Relaxed surfaces of Bi4GeS7 (C2/m)

Miller indices refer to the conventional cell with roughly a = 13.1 Å, b = 4.0 Å, c = 11.8 Å, beta = 107.0°. A slab's termination, or an adsorbate's site, needn't be the most stable one. Unless it was free, the lattice is the bulk crystal's, which may come from another functional.

A (001) slab (4 Bi, 1 Ge and 7 S atoms), relaxed in r2SCAN+rVV10 with the first 3 atoms held:
12
Lattice="3.9416 0 0 -1.9708 6.4056 0 0 0 24.3311" pbc="T T F"
Bi 1.971 5.022 11.557
S 1.971 0.451 12.034
S 0 3.548 13.7
S 1.971 2.46 7.115
Bi 0 4.071 7.835
S 1.971 6.11 9.088
Ge 1.971 1.346 9.603
S 0 3.249 10.295
Bi 1.971 1.625 14.552
S 1.971 6.4 15.392
Bi 0 4.448 16.163
S 1.971 2.832 17.013

A (10-1) slab (24 Bi, 6 Ge and 42 S atoms), relaxed in r2SCAN+rVV10 with the first 28 atoms held:
72
Lattice="7.8832 0 0 0 15.1533 0 0 0 29.0915" pbc="T T F"
S 0 6.848 12.107
S 3.942 6.848 12.107
Ge 0 14.425 12.107
Ge 3.942 14.425 12.107
S 1.971 12.834 13.111
S 5.912 12.834 13.111
S 1.971 3.701 13.18
S 5.912 3.701 13.18
Bi 0 10.671 13.545
Bi 3.942 10.671 13.545
Bi 1.971 6.368 14.011
Bi 5.912 6.368 14.011
S 0 0.424 14.458
S 3.942 0.424 14.458
S 1.971 9.119 14.633
S 5.912 9.119 14.633
Bi 0 3.176 15.08
Bi 3.942 3.176 15.08
Bi 1.971 14.025 15.546
Bi 5.912 14.025 15.546
S 0 5.842 15.911
S 3.942 5.842 15.911
S 0 11.863 15.981
S 3.942 11.863 15.981
S 1.971 2.695 16.984
S 5.912 2.695 16.984
Ge 1.971 10.272 16.984
Ge 5.912 10.272 16.984
S 5.913 11.16 7.069
Ge 5.91 3.316 7.46
S 4.095 1.958 8.327
S 7.722 1.961 8.328
S 3.957 7.911 8.289
S 7.866 7.911 8.289
Bi 4.043 10.548 8.718
Bi 7.794 10.543 8.733
Bi 1.965 14.971 8.902
Bi 5.905 15.016 8.895
S 1.969 4.581 9.469
S 5.911 4.653 9.466
S 0.075 13.344 9.706
S 3.855 13.343 9.678
Bi 5.909 7.423 10.063
Bi 1.968 7.538 10.205
S 5.914 10.233 10.575
Bi 0.097 3.269 10.703
Bi 3.841 3.266 10.703
S 1.947 10.063 10.988
S 1.972 1.034 11.187
S 5.905 0.843 11.283
S 0.008 8.701 17.809
S 3.94 8.509 17.904
S 3.966 14.634 18.104
Bi 2.071 6.277 18.389
Bi 5.816 6.275 18.389
S 7.882 14.464 18.516
Bi 3.944 2.006 18.887
Bi 0.004 2.121 19.028
S 2.057 11.354 19.414
S 5.838 11.353 19.386
S 0.002 4.89 19.626
S 3.944 4.962 19.623
Bi 0.007 9.68 20.196
Bi 3.948 9.726 20.189
Bi 1.87 14.149 20.373
Bi 6.002 14.153 20.359
S 1.956 1.633 20.803
S 5.93 1.632 20.803
S 1.817 7.586 20.764
S 6.073 7.582 20.764
Ge 0.002 6.227 21.631
S 0 13.537 22.022

A (20-3) slab (24 Bi, 6 Ge and 42 S atoms), relaxed in r2SCAN+rVV10 with the first 26 atoms held:
72
Lattice="7.8832 0 0 1.9708 19.9125 0 0 0 25.5945" pbc="T T F"
S 3.942 14.692 10.942
S 7.883 14.692 10.942
S 1.971 11.378 11.211
S 5.912 11.378 11.211
S 3.942 7.888 11.647
S 7.883 7.888 11.647
S 3.942 3.913 12.214
S 7.883 3.913 12.214
Bi 1.971 6.116 12.322
Bi 5.912 6.116 12.322
Bi 1.971 13.76 12.67
Bi 5.912 13.76 12.67
Ge 1.971 2.125 12.797
Ge 5.912 2.125 12.797
Bi 3.942 10.403 12.924
Bi 7.883 10.403 12.924
Bi 3.942 18.046 13.272
Bi 7.883 18.046 13.272
S 3.942 0.337 13.381
S 7.883 0.337 13.381
S 1.971 16.275 13.947
S 5.912 16.275 13.947
S 3.942 12.785 14.383
S 7.883 12.785 14.383
S 1.971 9.471 14.653
S 5.912 9.471 14.653
S 0.074 0.459 7.249
S 7.892 16.725 7.407
S 3.953 16.765 7.476
S 1.988 13.322 7.627
S 5.839 13.367 7.737
S 6.573 9.849 8.145
Bi 8.047 19.265 8.605
Ge 7.959 8.128 8.749
S 2.094 9.264 8.67
Bi 3.878 19.238 8.736
Bi 1.943 15.73 8.873
Bi 7.678 12.025 9.029
Ge 3.667 7.644 9.126
Bi 3.874 12.371 9.133
Bi 5.956 15.958 9.138
Bi 7.839 3.282 9.664
Bi 3.972 3.682 9.664
S 2.1 5.707 9.698
S 5.966 5.452 9.761
S 5.875 1.654 10.149
S 1.96 18.357 10.296
S 1.998 1.625 10.361
S 5.935 18.157 10.665
S 3.919 6.006 14.93
S 5.885 2.625 15.234
S 7.894 5.805 15.298
S 2.008 2.596 15.446
S 3.888 18.711 15.833
Bi 3.912 0.569 15.931
Bi 7.928 0.969 15.93
S 7.754 18.455 15.897
Bi 3.898 8.205 16.457
Bi 5.98 11.792 16.461
Ge 6.187 16.519 16.468
Bi 2.176 12.138 16.565
Bi 7.911 8.433 16.722
Ge 1.895 16.035 16.846
Bi 5.976 4.925 16.858
S 7.76 14.899 16.925
Bi 1.807 4.897 16.989
S 3.281 14.314 17.449
S 4.015 10.796 17.857
S 7.866 10.84 17.968
S 5.901 7.398 18.118
S 1.962 7.438 18.187
S 7.81 3.791 18.345

A (001) slab (8 Bi, 2 Ge and 14 S atoms), relaxed in r2SCAN+rVV10 with the first 10 atoms held:
24
Lattice="6.7019 0 0 2.3182 7.5347 0 0 0 25.9977" pbc="T T F"
Bi 2.482 3.36 11.073
Bi 3.641 7.128 11.073
S 3.558 0.967 12.438
S 4.717 4.735 12.438
Ge 5.854 2.323 12.999
Ge 7.013 6.09 12.999
S 1.447 3.679 13.559
S 2.606 7.446 13.559
Bi 2.524 1.285 14.924
Bi 3.683 5.053 14.924
S 2.83 7.421 7.753
Bi 7.504 6.134 8.063
Bi 5.563 2.33 8.237
S 3.701 0.655 8.593
S 4.08 4.286 8.986
S 6.784 2.015 10.58
S 7.951 5.747 10.642
S 4.924 2.631 15.418
S 6.075 6.433 15.355
S 0.925 0.36 17.012
S 1.305 3.991 17.404
Bi 6.144 2.315 17.761
Bi 6.522 6.046 17.935
S 4.494 4.76 18.245

A (001) slab (8 Bi, 2 Ge and 14 S atoms), relaxed in r2SCAN+rVV10 with the first 14 atoms held:
24
Lattice="3.9416 0 0 -1.9708 6.4056 0 0 0 35.8687" pbc="T T F"
Bi 1.971 5.022 11.557
S 1.971 0.451 12.034
S 0 3.548 13.7
Bi 1.971 1.761 14.532
S 0 0 15.401
Bi 0 4.644 16.269
S 1.971 2.857 17.101
S 0 5.955 18.768
Bi 0 1.384 19.244
S 1.971 3.117 20.609
Ge 0 4.912 21.169
S 0 0.302 21.73
Bi 1.971 2.034 23.095
S 0 3.869 23.571
S 1.982 2.47 7.111
Bi 0.01 4.082 7.82
S 1.986 6.127 9.098
Ge 1.984 1.353 9.612
S 0.01 3.279 10.284
S -0.002 0.622 25.392
Bi -0.005 5.063 26.154
S 1.966 3.438 27.018
Bi -0.007 1.495 27.835
S -0.006 6.242 28.613
